Relaxed crystal structures

LaMgAgP2 (P3m1), relaxed in r2SCAN+rVV10:
{"group": "P3m1", "cell": {"a": 4.258, "c": 6.967}, "sites": [["La", "1a", 0, 0, 0], ["P", "1b", "1/3", "2/3", 0.2658], ["P", "1c", "2/3", "1/3", 0.7706], ["Ag", "1b", "1/3", "2/3", 0.6523], ["Mg", "1c", "2/3", "1/3", 0.4002]]}

YMgAgP2 (P3m1), relaxed in r2SCAN+rVV10:
{"group": "P3m1", "cell": {"a": 4.146, "c": 6.758}, "sites": [["Y", "1a", 0, 0, 0], ["P", "1b", "1/3", "2/3", 0.2537], ["P", "1c", "2/3", "1/3", 0.7838], ["Ag", "1b", "1/3", "2/3", 0.652], ["Mg", "1c", "2/3", "1/3", 0.3974]]}

LiThAgP2 (P3m1), relaxed in r2SCAN+rVV10:
{"group": "P3m1", "cell": {"a": 4.205, "c": 6.687}, "sites": [["Th", "1a", 0, 0, 0], ["P", "1b", "1/3", "2/3", 0.2423], ["P", "1c", "2/3", "1/3", 0.7654], ["Ag", "1b", "1/3", "2/3", 0.629], ["Li", "1c", "2/3", "1/3", 0.3853]]}

Li2YAgP2 (P3m1), relaxed in r2SCAN+rVV10:
{"group": "P3m1", "cell": {"a": 4.158, "c": 6.682}, "sites": [["Y", "1a", 0, 0, 0], ["P", "1b", "1/3", "2/3", 0.2551], ["P", "1c", "2/3", "1/3", 0.7704], ["Ag", "1b", "1/3", "2/3", 0.649], ["Li", "1c", "2/3", "1/3", 0.3538], ["Li", "1a", 0, 0, 0.4863]]}

Li2LaAgP2 (P3m1), relaxed in r2SCAN+rVV10:
{"group": "P3m1", "cell": {"a": 4.257, "c": 6.932}, "sites": [["La", "1a", 0, 0, 0], ["P", "1b", "1/3", "2/3", 0.2659], ["P", "1c", "2/3", "1/3", 0.7555], ["Ag", "1b", "1/3", "2/3", 0.6471], ["Li", "1c", "2/3", "1/3", 0.3651], ["Li", "1a", 0, 0, 0.4916]]}

Li7Y3Ag2P6 (P31m), relaxed in r2SCAN+rVV10:
{"group": "P31m", "cell": {"a": 7.157, "c": 6.66}, "sites": [["Y", "3c", 0.3348, 0, 0], ["P", "1a", 0, 0, 0.265], ["P", "2b", "1/3", "2/3", 0.2492], ["P", "3c", 0.6761, 0, 0.7624], ["Ag", "2b", "1/3", "2/3", 0.6434], ["Li", "1a", 0, 0, 0.6566], ["Li", "3c", 0.6608, 0, 0.3548], ["Li", "3c", 0.3174, 0, 0.4915]]}

Li7Y3Ag2P6 (P31m), relaxed in r2SCAN:
{"group": "P31m", "cell": {"a": 7.178, "c": 6.686}, "sites": [["Y", "3c", 0.3348, 0, 0], ["P", "1a", 0, 0, 0.2651], ["P", "2b", "1/3", "2/3", 0.2491], ["P", "3c", 0.6759, 0, 0.7628], ["Ag", "2b", "1/3", "2/3", 0.643], ["Li", "1a", 0, 0, 0.6573], ["Li", "3c", 0.6606, 0, 0.3545], ["Li", "3c", 0.317, 0, 0.4916]]}
